Relaxed structures: amorphous Ga56Ge30Al14 oxide

A learned potential made each cell by melting and quenching, and DFT then relaxed it at 0 K.

A cell of the glass, with its volume free (Al5Ga21Ge11O61), relaxed in r2SCAN+rVV10:
98
Lattice="10.7378 0 0 0 10.7378 0 0 0 10.7378" pbc="T T T"
O 10.653 8.769 0.037
Ge 1.161 4.528 0.165
O 0.283 5.97 0.212
O 5.337 6.031 0.357
Al 4.432 4.623 0.747
O 4.155 0.968 0.92
O 7.005 1.694 0.936
Ga 3.466 9.948 0.924
O 9.956 1.321 1.034
Ga 8.265 0.163 1.379
O 4.336 8.464 1.6
O 8.55 8.983 1.559
O 1.245 3.772 1.772
O 8.372 6.239 1.799
Ge 5.652 1.173 1.915
O 8.945 3.593 1.929
O 6.353 10.317 2.144
O 3.783 4.78 2.423
O 2.23 9.601 2.37
Al 9.778 2.23 2.607
O 1.627 6.567 2.607
O 6.293 4.669 2.71
Ge 8.347 7.704 2.716
Ga 2.887 7.832 2.702
Ge 8.049 4.782 2.772
Ge 2.03 4.913 2.918
O 8.514 1.046 3.121
Ga 5.472 8.86 3.053
O 5.085 2.059 3.266
O 6.869 7.833 3.638
Ga 5.075 5.609 3.661
O 9.695 7.667 3.811
O 4.281 7.265 3.856
Al 1.788 10.342 3.896
O 0.054 10.394 4.009
O 4.508 10.147 4.136
O 2.522 1.179 4.229
O 10.589 2.711 4.153
O 8.471 4.861 4.47
O 1.94 4.444 4.558
Ge 4.423 1.202 4.708
Ge 9.997 9.072 4.767
Ga 8.094 0.94 4.889
Ga 1.596 2.676 4.98
O 2.261 9.061 5.058
O 8.411 9.803 5.265
O 6.285 1.032 5.393
O 3.832 2.789 5.429
Ga 9.345 3.62 5.477
O 5.318 5.22 5.595
Ga 4.008 9.346 5.815
O 5.541 8.359 6.018
O 8.7 2.071 6.129
O 10.639 8.363 6.214
Ga 7.281 8.893 6.386
O 4.273 0.407 6.562
Ge 4.613 3.823 6.574
O 1.338 0.148 6.658
Ga 5.715 6.656 6.701
O 1.027 2.857 6.816
Ge 1.385 9.141 6.789
O 7.554 7.105 6.865
O 9.644 4.73 7.065
Ge 5.885 1.048 7.2
O 5.872 2.871 7.338
O 3.098 8.624 7.315
O 3.487 4.588 7.587
O 6.853 10.238 7.616
Ga 1.462 1.398 7.945
Ga 0.516 4.284 7.877
Ga 8.641 6.022 7.984
O 1.285 5.854 8.323
O 4.944 6.706 8.414
O 0.907 8.889 8.5
O 2.949 1.986 8.751
Ga 3.121 5.833 8.876
O 7.246 5.28 8.995
O 5.874 1.167 9.128
O 9.479 7.232 9.065
Ga 3.284 8.859 9.138
O 0.149 0.836 9.211
O 8.535 2.687 9.451
Ga 6.511 9.947 9.498
Ga 0.606 7.231 9.614
O 0.417 3.422 9.694
Ge 6.214 6.499 9.712
Al 0.648 10.018 9.846
Ga 4.204 1.738 9.923
O 2.637 7.334 9.899
O 7.025 8.056 9.876
O 4.756 9.644 9.87
Ga 6.891 2.664 10.029
Al 9.971 2.053 10.13
O 2.342 10.166 10.234
O 8.17 10.327 10.241
Ga 8.846 8.476 10.419
O 2.917 4.67 10.476
O 5.18 3.273 10.579

A cell of the glass, with its volume free (Al5Ga21Ge11O61), relaxed in r2SCAN+rVV10:
98
Lattice="10.5376 0 0 0 10.5376 0 0 0 10.5376" pbc="T T T"
O 10.408 4.437 0.086
O 1.803 6.748 0.169
O 7.063 0.806 0.322
O 7.877 8.727 0.413
O 4.009 5.314 0.59
O 0.409 2.156 0.882
Ge 6.634 9.808 1.1
Ga 7.109 2.485 1.176
Ga 8.332 7.062 1.239
O 10.288 6.882 1.266
O 5.338 8.674 1.278
Ga 0.967 0.273 1.361
O 4.235 0.633 1.353
Ga 5.512 4.783 1.375
O 6.835 6.071 1.656
O 2.093 9.107 1.667
Ga 10.207 3.607 1.761
O 10.066 9.866 1.946
Ge 1.391 7.489 1.955
O 8.542 2.864 2.24
O 5.756 3.118 2.303
Ga 3.854 8.87 2.342
O 1.882 1.103 2.782
O 3.091 7.139 2.777
O 7.198 10.178 2.821
Ga 3.719 1.135 3.025
O 8.344 7.216 3.154
O 10.151 4.541 3.277
O 5.045 5.364 3.301
Ga 9.028 10.346 3.323
Al 6.699 6.316 3.45
O 0.736 7.278 3.613
O 4.503 10.046 3.684
Al 3.532 5.906 4.027
Ga 8.516 3.446 4.104
Al 5.672 3.596 4.079
O 2.409 4.538 4.12
O 9.716 1.237 4.188
O 4.047 2.392 4.231
O 7.216 4.809 4.24
O 6.077 7.915 4.226
Al 6.165 9.711 4.229
Ge 9.678 7.434 4.271
Ga 0.97 0.848 4.36
O 6.95 2.388 4.697
O 9.305 9.081 4.817
Ga 0.529 4.702 4.867
O 1.82 9.876 4.935
O 1.381 2.229 5.473
Ge 2.989 3.254 5.532
O 9.683 6.192 5.509
O 9.612 3.644 5.611
O 4.794 4.011 5.595
O 4.045 6.45 5.7
O 7.082 10.292 5.654
Ga 5.337 7.763 5.943
Ga 7.165 1.561 6.282
O 1.607 7.435 6.297
O 1.626 4.522 6.37
Ge 1.507 9.136 6.451
O 6.588 6.542 6.64
O 4.723 9.257 6.63
Ga 8.743 9.701 6.626
Ga 10.405 2.411 6.696
Ga 5.266 5.284 6.73
O 8.897 1.232 6.952
Ga 8.467 6.11 6.986
O 3.365 2.507 7.11
O 0.051 9.904 7.168
Ga 1.615 5.999 7.393
O 8.74 7.872 7.455
O 8.085 4.53 7.777
O 2.26 9.569 8.024
O 6.685 2.024 8.07
O 0.643 2.889 8.293
Ga 4.088 9.251 8.313
O 5.34 4.422 8.351
O 0.106 6.041 8.381
O 7.844 9.797 8.481
Ga 3.624 3.522 8.553
O 2.894 5.317 8.594
Ge 6.986 3.682 8.814
Al 0.721 10.077 8.948
Ga 8.108 0.98 9.056
O 4.276 7.627 9.171
Ge 8.74 8.388 9.222
O 4.677 0.096 9.302
O 10.005 0.75 9.45
O 10.44 8.644 9.617
O 8.525 2.723 9.742
Ge 10.342 2.559 9.765
O 8.681 6.647 9.911
Ge 3.411 6.37 9.952
O 3.451 2.673 10.125
Ge 10.533 6.182 10.108
O 1.88 0.275 10.225
Ge 3.563 0.958 10.298
O 6.48 3.789 10.519

A cell of the glass, with its volume free (Al5Ga21Ge12O63), relaxed in r2SCAN+rVV10:
101
Lattice="10.6208 0 0 0 10.6208 0 0 0 10.6208" pbc="T T T"
O 3.098 6.087 0.106
O 5.442 7.577 0.106
O 4.787 1.919 0.377
Ga 7.227 8.123 0.472
O 0.442 6.027 0.552
O 1.999 1.124 0.706
Ga 1.843 4.788 0.709
Al 3.877 8.065 0.891
O 9.53 1.831 1.036
Ga 6.048 3.138 1.038
O 5.712 4.969 1.022
Ga 3.643 0.886 1.41
Ge 0.528 1.492 1.554
O 4.316 9.785 1.579
Ga 9.669 6.042 1.744
O 2.26 7.887 1.718
O 1.189 3.475 1.805
O 8.701 4.403 1.762
O 8.356 7.33 1.83
O 6.94 9.383 2.015
O 0.334 10.312 2.217
O 4.724 7.485 2.566
O 6.611 2.776 2.744
Ga 5.29 5.745 2.675
Ge 1.301 8.904 2.673
O 3.719 4.815 2.929
Ge 5.434 9.111 2.952
O 3.787 1.817 3.131
Ge 7.797 3.973 3.206
O 10.612 7.84 3.168
Ga 8.261 8.546 3.31
O 0.24 1.828 3.35
O 10.515 5.453 3.408
Ga 0.262 3.661 3.469
O 6.777 5.353 3.798
Ge 3.475 3.425 3.891
Ga 0.133 0.188 4.152
O 1.818 9.65 4.228
O 4.443 9.966 4.182
O 6.566 8.498 4.291
O 9.173 9.816 4.347
O 8.953 3.574 4.499
O 1.836 3.542 4.589
Ge 10.434 6.816 4.634
O 8.681 7.056 4.703
Ga 4.716 1.182 4.764
O 4.527 3.058 5.262
O 6.33 0.679 5.485
Al 3.197 9.473 5.528
Ga 7.224 6.195 5.575
O 1.052 6.04 5.714
O 3.204 7.48 5.658
O 0.17 8.152 5.915
O 0.198 0.409 5.99
O 3.325 0.676 5.979
O 5.385 5.531 6.049
Ga 6.467 9.349 5.967
Ga 1.638 4.358 6.231
Ga 9.594 9.525 6.258
Ga 8.704 3.619 6.403
Ge 4.797 7.159 6.629
O 6.586 7.556 6.689
O 4.72 9.155 6.685
O 6.797 3.089 6.764
Ge 1.628 7.499 6.814
O 7.936 10.015 6.822
O 8.94 1.84 6.943
O 8.315 5.349 6.867
Ge 7.225 1.252 6.954
O 0.055 3.79 6.959
Al 5.034 3.972 7
O 3.184 4.615 7.098
O 2.226 9.182 7.198
Ge 10.558 1.116 7.633
Ge 3.246 1.283 7.636
O 1.615 1.846 7.801
O 4.492 2.495 7.993
O 10.19 10.058 8.137
O 4.181 7.181 8.269
O 9.515 7.521 8.253
O 6.571 0.728 8.446
O 1.588 6.649 8.389
Ga 3.661 9.054 8.486
Ga 8.662 5.956 8.626
Ga 0.411 3.654 8.8
O 5.085 4.855 8.835
Ga 3.215 5.459 8.832
O 3.949 0.259 8.889
O 10.212 1.993 9.174
Al 5.461 1.671 9.341
O 9.421 4.407 9.426
Ge 9.534 8.902 9.35
O 1.974 4.091 9.584
O 7.449 6.383 9.896
O 8.012 9.344 10.008
O 6.983 2.734 10.119
Al 5.774 5.908 10.083
O 2.935 8.649 10.096
Ga 8.815 2.78 10.275
Ga 1.465 7.465 10.309
O 0.129 8.685 10.55

A cell of the glass, with its volume free (Al6Ga20Ge11O61), relaxed in r2SCAN+rVV10:
98
Lattice="10.4559 0 0 0 10.4559 0 0 0 10.4559" pbc="T T T"
Ga 0.811 9.363 0.072
O 4.46 10.338 0.051
O 1.264 3.151 0.269
O 8.624 5.678 0.27
O 7.524 1.138 0.398
O 4.938 2.354 0.499
O 4.695 7.739 0.487
O 7.349 8.506 0.462
Ge 10.31 5.591 0.847
Al 9.17 0.981 1.081
Ga 3.657 6.406 1.134
O 9.759 9.849 1.124
Ge 6.418 2.142 1.415
O 7.319 3.629 1.356
O 2.002 8.952 1.411
O 10.236 7.248 1.495
Ga 3.232 10.383 1.465
O 4.436 4.775 1.636
Ga 8.786 8.406 1.712
Ga 5.927 8.326 1.813
Ga 1.057 2.822 2.038
O 0.297 4.597 2.201
O 2.483 1.408 2.343
O 2.245 6.313 2.28
O 9.852 1.851 2.477
O 4.658 9.642 2.589
Ga 1.138 7.783 2.787
O 6.558 1.309 2.911
O 7.5 8.413 3.023
O 4.905 7.188 3.123
Ga 4.842 4.587 3.396
O 10.156 8.811 3.535
Al 1.822 5.173 3.614
O 1.794 3.383 3.714
O 6.595 4.563 3.836
O 4.409 2.781 3.851
Ge 4.078 8.544 3.919
O 2.318 8.633 4.051
Ge 2.75 1.893 4.152
Al 5.469 1.42 4.262
Ge 9.85 1.591 4.313
O 0.835 6.325 4.395
O 1.031 0.87 4.491
O 3.91 0.494 4.554
O 3.501 5.297 4.556
Ga 8.521 8.482 4.673
O 8.8 0.298 4.868
O 8.514 6.487 5.007
Ga 0.802 9.462 4.998
O 9.748 3.127 5.067
Ge 7.218 5.35 5.232
O 4.473 8.816 5.627
O 6.275 1.447 5.834
O 5.818 6.233 5.888
Ga 10.3 6.508 5.876
O 7.169 8.974 5.934
O 9.991 8.437 6.009
O 2.835 1.952 6.089
Ge 4.081 5.383 6.268
Ga 3.502 10.43 6.345
O 7.45 4.051 6.441
Ga 7.713 0.236 6.467
O 1.796 9.746 6.605
O 4.729 3.789 6.704
Ga 5.732 7.933 6.699
Ga 9.273 3.467 6.843
Al 6.197 2.881 6.921
O 2.429 4.771 7.075
O 9.835 5.168 7.142
O 8.677 1.742 7.274
O 3.91 6.763 7.317
Ge 2.634 3.074 7.412
O 1.008 6.982 7.43
O 0.964 2.57 7.94
Al 1.221 8.684 7.862
O 4.243 0.002 7.979
O 8.229 7.235 8.347
O 7.762 10.26 8.446
O 6.266 2.037 8.503
Ga 2.451 6.295 8.508
O 5.829 8.34 8.48
Ga 9.834 6.526 8.552
O 3.511 2.758 8.938
Ge 8.043 1.562 8.987
O 2.556 8.238 9.03
O 8.427 3.393 9.146
Al 7.479 8.584 9.124
O 10.404 8.797 9.051
Ga 4.67 1.275 9.268
Ga 4.276 8.827 9.376
O 5.971 4.829 9.547
Ge 0.959 1.913 9.566
O 0.623 5.828 9.737
O 9.738 1.379 9.891
O 1.805 0.456 10.026
O 3.235 5.485 9.964
Ge 7.5 4.434 10.231
Ga 4.423 4.084 10.257

A cell of the glass, with its volume free (Al5Ga21Ge11O61), relaxed in r2SCAN+rVV10:
98
Lattice="10.3071 0 0 0 10.3071 0 0 0 10.3071" pbc="T T T"
O 7.426 1.299 0.217
Ge 8.534 6.093 0.335
O 3.753 2.974 0.747
O 3.55 7.702 0.702
Ge 2.665 9.315 0.785
Ge 0.33 1.77 0.938
O 0.804 3.517 0.914
O 9.638 0.193 0.971
O 6.674 6.356 0.959
O 1.858 0.906 1.119
O 8.617 7.784 1.266
Ga 5.846 4.693 1.428
Ga 2.531 4.231 1.484
Ge 6.862 8.191 1.459
O 5.401 0.994 1.602
O 4.138 5.458 1.739
Al 9.934 8.896 1.654
O 1.332 8.519 1.751
O 8.771 5.162 1.876
Ga 3.49 1.527 2.024
Ga 7.48 1.893 2.012
O 9.356 2.419 2.12
O 3.549 9.832 2.308
Ge 10.09 4.18 2.43
O 6.408 3.356 2.451
O 1.299 5.296 2.508
Ga 3.876 7.175 2.477
O 7.174 9.66 2.472
O 5.481 8.039 2.638
O 2.525 2.885 2.96
Al 5.317 9.971 2.967
O 9.945 9.31 3.345
O 7.338 1.306 3.774
O 2.742 7.213 3.832
Ga 1.446 8.653 3.777
O 4.531 1.325 3.872
Ga 8.451 10.113 4.088
O 10.184 4.043 4.207
Ga 1.501 5.744 4.31
Ga 6.049 2.533 4.429
O 6.499 6.166 4.488
Ga 3.144 3.093 4.634
O 0.467 7.203 4.686
O 5.094 9.397 4.693
O 2.105 10.05 4.788
O 4.798 3.894 4.883
O 7.851 8.512 4.857
O 7.596 3.539 4.982
O 9.617 0.923 5.134
Ga 6.079 7.85 5.154
Ga 9.326 2.786 5.402
Ge 4.142 0.389 5.544
O 2.416 4.655 5.497
Ga 9.19 7.405 5.498
Ge 7.273 5.126 5.641
Al 1.033 0.804 5.791
O 2.913 1.729 5.935
O 5.698 1.424 6.075
O 4.369 6.987 6.057
Ga 4.291 5.151 6.251
O 8.74 5.795 6.264
O 0.628 2.498 6.388
O 6.151 4.939 7.042
O 6.366 8.295 7.04
O 9.463 8.422 7.015
O 3.929 9.715 7.166
O 8.278 2.755 7.303
Ga 1.951 3.305 7.349
O 1.153 10.197 7.335
Al 4.662 8.049 7.432
Ga 6.785 1.662 7.509
O 3.585 4.182 7.717
O 1.396 7.154 7.969
Ga 7.878 8.528 8.076
O 7.717 0.18 8.206
Ge 0.534 8.74 8.177
O 0.558 4.372 8.26
Ga 2.763 0.274 8.441
O 2.57 2.082 8.672
Ga 9.236 3.505 8.673
Ga 6.446 5.688 8.718
O 4.799 6.92 8.759
O 5.501 1.773 8.923
O 7.783 6.928 9.04
Ge 1.09 5.844 9.104
Ga 4.125 3.112 9.228
O 9.44 9.084 9.322
O 9.887 1.88 9.505
O 1.778 9.29 9.483
O 8.063 4.555 9.629
Ge 8.775 0.438 9.667
O 5.27 4.694 9.865
O 3.957 10.234 9.944
O 2.512 5.323 9.998
Ge 5.684 0.459 10.239
Al 4.037 6.207 10.159
O 10.247 6.413 10.229
O 6.443 9.109 10.225

A cell of the glass, with its volume free (Al5Ga21Ge11O61), relaxed in r2SCAN+rVV10:
98
Lattice="10.6234 0 0 0 10.6234 0 0 0 10.6234" pbc="T T T"
O 3.461 6.326 0.034
O 9.755 8.269 0.321
Ge 10.393 5.091 0.563
O 6.637 2.159 0.723
O 6.949 9.072 0.71
Ga 7.396 0.457 0.9
Ge 10.236 2.112 0.942
O 3.303 2.779 0.876
O 5.625 4.81 0.886
Ga 2.356 7.358 1.2
O 0.789 6.384 1.285
O 9.164 0.797 1.563
O 9.837 3.725 1.63
O 1.012 1.479 1.745
Ge 10.049 7.643 1.946
O 9.209 6.023 1.987
Ga 6.091 3.336 2.081
Al 5.068 5.935 2.123
Ge 2.65 1.951 2.24
O 1.102 8.5 2.282
Al 6.876 8.645 2.462
O 3.602 6.915 2.554
O 3.071 0.254 2.666
O 6.42 6.939 2.729
O 7.034 10.581 2.731
O 8.775 8.653 2.824
O 4.845 2.119 2.86
O 7.733 3.358 3.08
Al 9.073 4.586 3.13
O 5.184 9.124 3.052
Ga 9.029 10.532 3.234
Ga 5.117 0.307 3.293
O 5.289 4.733 3.426
Ga 1.674 9.877 3.365
O 2.488 2.95 3.691
Ga 4.145 7.973 3.983
O 0.118 10.42 4.056
O 10.273 3.97 4.335
O 8.328 5.569 4.51
Ga 6.496 5.778 4.477
O 8.612 0.904 4.747
Ga 7.771 2.511 4.748
Ga 4.256 2.653 4.706
O 2.743 8.971 4.722
O 4.559 0.731 4.994
Ga 1.184 3.171 5.111
O 6.024 2.908 5.247
O 5.257 7.207 5.216
Ga 10.119 0.178 5.853
O 0.81 6.935 5.897
O 9.072 8.979 5.913
Ga 9.423 4.855 5.967
O 3.235 5.562 5.955
O 0.75 1.583 6.064
O 3.021 2.919 6.123
O 8.35 3.378 6.338
O 6.097 5.243 6.364
Ge 2.511 9.217 6.493
O 0.645 4.355 6.619
Ga 5.123 0.397 6.72
Ge 4.676 6.294 6.662
Al 10.241 7.925 6.683
O 0.808 9.448 6.74
Ge 1.706 5.752 6.805
O 6.075 9.51 6.768
Ga 6.571 3.496 6.997
O 8.999 6.376 7.107
Ga 7.809 9.64 7.093
O 3.256 0.062 7.155
Ga 2.216 1.652 7.199
O 3.379 7.952 7.309
O 8.98 0.47 7.354
O 6.037 1.741 7.544
O 4.777 6.26 8.425
O 2.05 6.102 8.498
O 10.319 7.839 8.498
O 7.853 8.492 8.653
O 6.727 3.752 8.874
Ge 8.741 6.778 8.852
O 2.035 1.992 8.954
Ga 9.371 0.827 9.08
Al 3.485 7.463 9.127
O 3.991 3.893 9.284
Ga 6.368 1.922 9.424
O 0.223 10.504 9.618
O 7.607 0.479 9.651
O 4.724 1.046 9.722
Ga 5.677 5.038 9.652
O 9.511 5.477 9.733
O 4.811 8.554 9.69
Ge 3.505 2.232 9.837
Ga 2.526 4.894 9.847
O 7.065 6.532 9.782
Ge 6.483 8.274 9.826
Ge 0.378 8.824 9.818
O 9.745 2.377 9.937
O 2.068 8.371 10.134
O 1.125 4.117 10.62
